Relaxed crystal structures

CaCuMg30O32 (P4/mmm), relaxed in r2SCAN+U:
{"group": "P4/mmm", "cell": {"a": 8.479, "c": 8.413}, "sites": [["Ca", "1a", 0, 0, 0], ["Cu", "1b", 0, 0, 0.5], ["Mg", "1c", 0.5, 0.5, 0], ["Mg", "1d", 0.5, 0.5, 0.5], ["Mg", "2e", 0, 0.5, 0.5], ["Mg", "2f", 0, 0.5, 0], ["Mg", "4j", 0.253, 0.253, 0], ["Mg", "4k", 0.2497, 0.2497, 0.5], ["Mg", "8s", 0.2542, 0, 0.2543], ["Mg", "8t", 0.2504, 0.5, 0.2506], ["O", "2g", 0, 0, 0.2671], ["O", "2h", 0.5, 0.5, 0.2502], ["O", "4i", 0, 0.5, 0.251], ["O", "4l", 0.2617, 0, 0], ["O", "4m", 0.2586, 0, 0.5], ["O", "4n", 0.2521, 0.5, 0], ["O", "4o", 0.2512, 0.5, 0.5], ["O", "8r", 0.2495, 0.2495, 0.25]]}

Na5Cu3HAs4O16 (P-1), relaxed in r2SCAN+U:
{"group": "P-1", "cell": {"a": 5.277, "b": 8.518, "c": 9.288, "alpha": 63.7, "beta": 89.7, "gamma": 74.74}, "sites": [["Na", "1a", 0, 0, 0], ["Na", "2i", 0.2977, 0.4503, 0.2652], ["Na", "2i", 0.3425, 0.3557, 0.6378], ["Cu", "1f", 0.5, 0, 0.5], ["Cu", "2i", 0.1718, 0.7469, 0.7939], ["H", "1d", 0.5, 0, 0], ["As", "2i", 0.067, 0.8221, 0.4242], ["As", "2i", 0.2574, 0.3097, 0.9776], ["O", "2i", 0.0292, 0.0075, 0.2452], ["O", "2i", 0.0722, 0.6635, 0.0118], ["O", "2i", 0.215, 0.6344, 0.4051], ["O", "2i", 0.2259, 0.2009, 0.5028], ["O", "2i", 0.2618, 0.8384, 0.5632], ["O", "2i", 0.2828, 0.499, 0.8103], ["O", "2i", 0.3565, 0.1478, 0.9099], ["O", "2i", 0.4244, 0.253, 0.1527]]}

Na5Cu3HAs4O16 (P1), relaxed in r2SCAN+U:
{"group": "P1", "cell": {"a": 5.276, "b": 8.527, "c": 9.284, "alpha": 63.73, "beta": 89.73, "gamma": 74.8}, "sites": [["Na", "1a", 0, 0, 0], ["Na", "1a", 0.291, 0.4615, 0.2593], ["Na", "1a", 0.6942, 0.5615, 0.7286], ["Na", "1a", 0.3348, 0.3696, 0.6293], ["Na", "1a", 0.6512, 0.6563, 0.3554], ["Cu", "1a", 0.4934, 0.0107, 0.4958], ["Cu", "1a", 0.1645, 0.7587, 0.7883], ["Cu", "1a", 0.8214, 0.2643, 0.201], ["H", "1a", 0.4777, 0.0308, 0.9835], ["As", "1a", 0.0596, 0.8339, 0.4186], ["As", "1a", 0.9261, 0.1893, 0.5708], ["As", "1a", 0.2469, 0.324, 0.9715], ["As", "1a", 0.7341, 0.7022, 0.0178], ["O", "1a", 0.0217, 0.0195, 0.2399], ["O", "1a", 0.9641, 1.0042, 0.7498], ["O", "1a", 0.065, 0.6727, 0.0058], ["O", "1a", 0.9194, 0.3469, 0.982], ["O", "1a", 0.2075, 0.6473, 0.3982], ["O", "1a", 0.7785, 0.3773, 0.5891], ["O", "1a", 0.2192, 0.2118, 0.4976], ["O", "1a", 0.7669, 0.8106, 0.4918], ["O", "1a", 0.2547, 0.8497, 0.558], ["O", "1a", 0.7312, 0.1724, 0.432], ["O", "1a", 0.2736, 0.5106, 0.8034], ["O", "1a", 0.7101, 0.5107, 0.1841], ["O", "1a", 0.3463, 0.1626, 0.901], ["O", "1a", 0.6372, 0.8626, 0.0843], ["O", "1a", 0.4172, 0.2634, 0.1463], ["O", "1a", 0.5686, 0.7564, 0.8424]]}

PbCu3Mg3Cd2V6O24 (P1), relaxed in r2SCAN+U:
{"group": "P1", "cell": {"a": 6.896, "b": 8.88, "c": 8.932, "alpha": 91.61, "beta": 105.23, "gamma": 105.76}, "sites": [["Pb", "1a", -0.0071, -0.0032, -0.0002], ["Cu", "1a", 0.0033, 0.5327, 0.4805], ["Cu", "1a", 0.5029, 0.5043, 0.4983], ["Cu", "1a", 0.605, 0.6269, 0.9266], ["Mg", "1a", 0.1322, 0.9614, 0.6234], ["Mg", "1a", 0.3834, 0.0761, 0.3739], ["Mg", "1a", 0.8685, 0.3904, 0.0477], ["Cd", "1a", 0.002, 0.2814, 0.7289], ["Cd", "1a", 0.505, 0.768, 0.2454], ["V", "1a", 0.0024, 0.7395, 0.2765], ["V", "1a", 0.1261, 0.6695, 0.8693], ["V", "1a", 0.3774, 0.3673, 0.1158], ["V", "1a", 0.5034, 0.2965, 0.7075], ["V", "1a", 0.6204, 0.885, 0.6474], ["V", "1a", 0.8842, 0.1439, 0.3431], ["O", "1a", 0.0108, 0.7533, 0.4723], ["O", "1a", 0.0659, 0.5424, 0.7016], ["O", "1a", 0.0792, 0.0538, 0.4009], ["O", "1a", 0.1381, 0.8556, 0.8246], ["O", "1a", 0.1326, 0.3491, 0.9936], ["O", "1a", 0.2214, 0.8577, 0.237], ["O", "1a", 0.2773, 0.1856, 0.7392], ["O", "1a", 0.3612, 0.1872, 0.1738], ["O", "1a", 0.3621, 0.669, 0.995], ["O", "1a", 0.4283, 0.9774, 0.5938], ["O", "1a", 0.4394, 0.5013, 0.2778], ["O", "1a", 0.5008, 0.2843, 0.5118], ["O", "1a", 0.5117, 0.4936, 0.7166], ["O", "1a", 0.5605, 0.7281, 0.5085], ["O", "1a", 0.5742, 0.4284, 0.0221], ["O", "1a", 0.6459, 0.0223, 0.3485], ["O", "1a", 0.642, 0.8209, 0.8286], ["O", "1a", 0.725, 0.2674, 0.8251], ["O", "1a", 0.7924, 0.7848, 0.1587], ["O", "1a", 0.8662, 0.0124, 0.6685], ["O", "1a", 0.868, 0.1915, 0.1599], ["O", "1a", 0.9323, 0.6116, 0.9586], ["O", "1a", 0.9507, 0.3117, 0.4716], ["O", "1a", 0.9853, 0.5415, 0.2579]]}

NH4Cu(HSeO3)2Cl (Pnma), relaxed in r2SCAN+U:
{"group": "Pnma", "cell": {"a": 8.967, "b": 12.081, "c": 7.277}, "sites": [["N", "4c", 0.1747, 0.25, 0.3501], ["H", "4c", 0.0795, 0.25, 0.428], ["H", "4c", 0.1424, 0.25, 0.2133], ["H", "8d", 0.0548, 0.5752, 0.6079], ["H", "8d", 0.2357, 0.1799, 0.3775], ["Cu", "4a", 0, 0, 0], ["Se", "8d", 0.192, 0.5763, 0.3407], ["Cl", "4c", 0.0235, 0.25, 0.952], ["O", "8d", 0.045, 0.5005, 0.2619], ["O", "8d", 0.1089, 0.634, 0.536], ["O", "8d", 0.209, 0.5276, 0.9399]]}

NH4Cu(HSeO3)2Cl (P212121), relaxed in r2SCAN+U:
{"group": "P2_12_12_1", "cell": {"a": 8.949, "b": 12.133, "c": 7.281}, "sites": [["N", "4a", 0.1743, 0.2464, 0.6018], ["H", "4a", 0.0787, 0.2474, 0.6791], ["H", "4a", 0.1427, 0.2477, 0.465], ["H", "4a", 0.0606, 0.5767, 0.8772], ["H", "4a", 0.0489, 0.9253, 0.8393], ["H", "4a", 0.2331, 0.1752, 0.6271], ["H", "4a", 0.2375, 0.3148, 0.6317], ["Cu", "4a", 0.0018, 0.0154, 0.232], ["Se", "4a", 0.1972, 0.5743, 0.6101], ["Se", "4a", 0.1861, 0.9226, 0.5722], ["Cl", "4a", 0.0245, 0.2381, 0.202], ["O", "4a", 0.0452, 0.5046, 0.5302], ["O", "4a", 0.0428, 1.0023, 0.4944], ["O", "4a", 0.1181, 0.6339, 0.8067], ["O", "4a", 0.0991, 0.8657, 0.7653], ["O", "4a", 0.2105, 0.5329, 0.2079], ["O", "4a", 0.2093, 0.9776, 0.1738]]}

CuV2(PO4)3 (R-3c), relaxed in r2SCAN+U:
{"group": "R-3c", "cell": {"a": 8.485, "c": 20.813}, "sites": [["Cu", "6b", 0, 0, 0], ["V", "12c", 0, 0, 0.1419], ["P", "18e", 0.2895, 0, 0.25], ["O", "36f", 0.0067, 0.1928, 0.1891], ["O", "36f", 0.0237, 0.1868, 0.9182]]}

CuV2(PO4)3 (C2), relaxed in r2SCAN+U:
{"group": "C2", "cell": {"a": 14.723, "b": 8.512, "c": 8.638, "beta": 125.37}, "sites": [["Cu", "4c", 0.1883, 0, 0.2327], ["V", "4c", 0.1064, 0.4643, 0.3278], ["V", "4c", 0.1115, 0.9618, 0.8247], ["P", "2a", 0, 0.7498, 0], ["P", "2b", 0, 0.6767, 0.5], ["P", "4c", 0.1426, 0.1095, 0.5015], ["P", "4c", 0.1432, 0.32, 0.0043], ["O", "4c", 0.0325, 0.0462, 0.3252], ["O", "4c", 0.04, 0.3782, 0.8191], ["O", "4c", 0.0659, 0.6525, 0.1805], ["O", "4c", 0.069, 0.7762, 0.6785], ["O", "4c", 0.0818, 0.5723, 0.4907], ["O", "4c", 0.0839, 0.8588, 0.9991], ["O", "4c", 0.146, 0.3631, 0.1782], ["O", "4c", 0.1525, 0.1393, 0.0053], ["O", "4c", 0.1536, 0.2863, 0.491], ["O", "4c", 0.1548, 0.0733, 0.6841], ["O", "4c", 0.2351, 0.0293, 0.4948], ["O", "4c", 0.2433, 0.392, 0.0171]]}
